Relaxed surfaces of CdSiN2 (Pna21)

Miller indices refer to the conventional cell with roughly a = 5.4 Å, b = 6.8 Å, c = 5.2 Å. A slab's termination, or an adsorbate's site, needn't be the most stable one. Unless it was free, the lattice is the bulk crystal's, which may come from another functional.

A (100) slab (8 Cd, 16 N and 8 Si atoms), relaxed in r2SCAN+rVV10:
32
Lattice="5.2019 0 0 0 6.6432 0 0 0 23.6924" pbc="T T F"
N 4.793 4.398 7.122
Cd 2.65 4.2 7.27
N 4.294 0.543 7.643
Si 2.689 0.742 7.898
Cd 5.167 2.516 8.044
N 1.673 6.075 7.966
Si 5.149 5.741 8.085
N 2.168 2.228 8.49
N 4.816 5.553 9.838
Si 2.607 2.531 10.187
Cd 2.593 5.782 10.193
N 4.304 2.805 10.285
N 1.698 3.874 10.737
Cd 5.183 0.852 10.843
Si 5.193 4.17 10.83
N 2.201 1.137 11.164
N 4.801 4.459 12.528
Cd 2.583 4.174 12.849
Si 2.592 0.848 12.862
N 4.299 0.552 12.956
N 1.703 6.126 13.408
Cd 5.194 2.46 13.5
Si 0.006 5.852 13.505
N 2.215 2.231 13.854
N 4.769 5.55 15.202
Si 2.548 2.419 15.607
Cd 2.566 5.838 15.648
N 4.274 2.753 15.726
Si 0.088 4.063 15.795
N 1.693 3.864 16.05
Cd 0.049 0.878 16.422
N 2.192 1.077 16.57

A (010) slab (8 Cd, 16 N and 8 Si atoms), relaxed in r2SCAN+rVV10:
32
Lattice="5.2019 0 0 0 5.3326 0 0 0 26.5837" pbc="T T F"
N 4.809 4.741 7.052
Cd 2.646 4.855 7.307
N 1.68 2.863 7.708
Si 0.071 3.297 7.712
N 4.279 2.43 8.771
Cd 5.19 0.427 9.031
Si 2.567 2.297 9.066
N 2.204 0.621 9.352
N 2.2 3.288 10.469
Si 2.596 4.974 10.745
Cd 5.171 3.038 10.818
N 4.305 5.115 11.049
N 1.701 0.174 12.134
Si 5.195 0.305 12.435
Cd 2.567 2.252 12.453
N 4.795 1.975 12.765
N 4.795 4.641 13.818
Si 5.195 2.972 14.148
Cd 2.567 4.918 14.131
N 1.701 2.84 14.45
N 4.305 2.449 15.535
Cd 5.171 0.372 15.766
Si 2.596 2.308 15.838
N 2.2 0.622 16.115
N 2.204 3.287 17.232
Si 2.567 4.963 17.518
Cd 5.19 3.093 17.553
N 4.279 5.097 17.812
N 1.68 0.197 18.875
Si 0.071 0.631 18.871
Cd 2.646 2.188 19.277
N 4.809 2.075 19.531

A (100) slab (12 Cd, 24 N and 12 Si atoms), relaxed in r2SCAN+rVV10 with the first 22 atoms held:
48
Lattice="5.2019 0 0 0 6.6432 0 0 0 29.025" pbc="T T F"
Cd 5.186 0.823 10.918
Si 0.001 4.151 10.851
N 2.199 1.119 11.17
N 4.8 4.441 12.523
Si 2.602 0.83 12.841
Cd 2.585 4.144 12.774
N 4.308 0.542 12.975
N 1.707 6.102 13.384
Si 0.001 5.813 13.518
Cd 5.186 2.499 13.585
N 2.199 2.202 13.836
N 4.8 5.524 15.189
Cd 2.585 5.821 15.441
Si 2.602 2.492 15.507
N 4.308 2.78 15.641
N 1.707 3.863 16.05
Si 0.001 4.151 16.184
Cd 5.186 0.823 16.251
N 2.199 1.119 16.502
N 4.8 4.441 17.855
Cd 2.585 4.144 18.107
Si 2.602 0.83 18.174
N 4.811 4.373 7.137
Cd 2.667 4.177 7.265
N 4.312 0.52 7.643
Si 2.706 0.72 7.893
N 1.689 6.053 7.967
Cd 5.18 2.492 8.071
Si 5.164 5.72 8.096
N 2.186 2.205 8.487
N 4.832 5.537 9.851
Si 2.621 2.504 10.182
Cd 2.607 5.767 10.173
N 4.315 2.78 10.3
N 1.706 3.852 10.721
N 4.307 0.531 18.304
N 1.714 6.101 18.725
Si 0.02 5.826 18.843
Cd 0.006 2.445 18.852
N 2.231 2.215 19.174
N 4.787 5.527 20.538
Si 2.563 2.398 20.929
Cd 2.579 5.813 20.954
N 4.29 2.732 21.058
Si 0.105 4.042 21.132
N 1.711 3.841 21.382
Cd 0.066 0.856 21.76
N 2.21 1.051 21.888
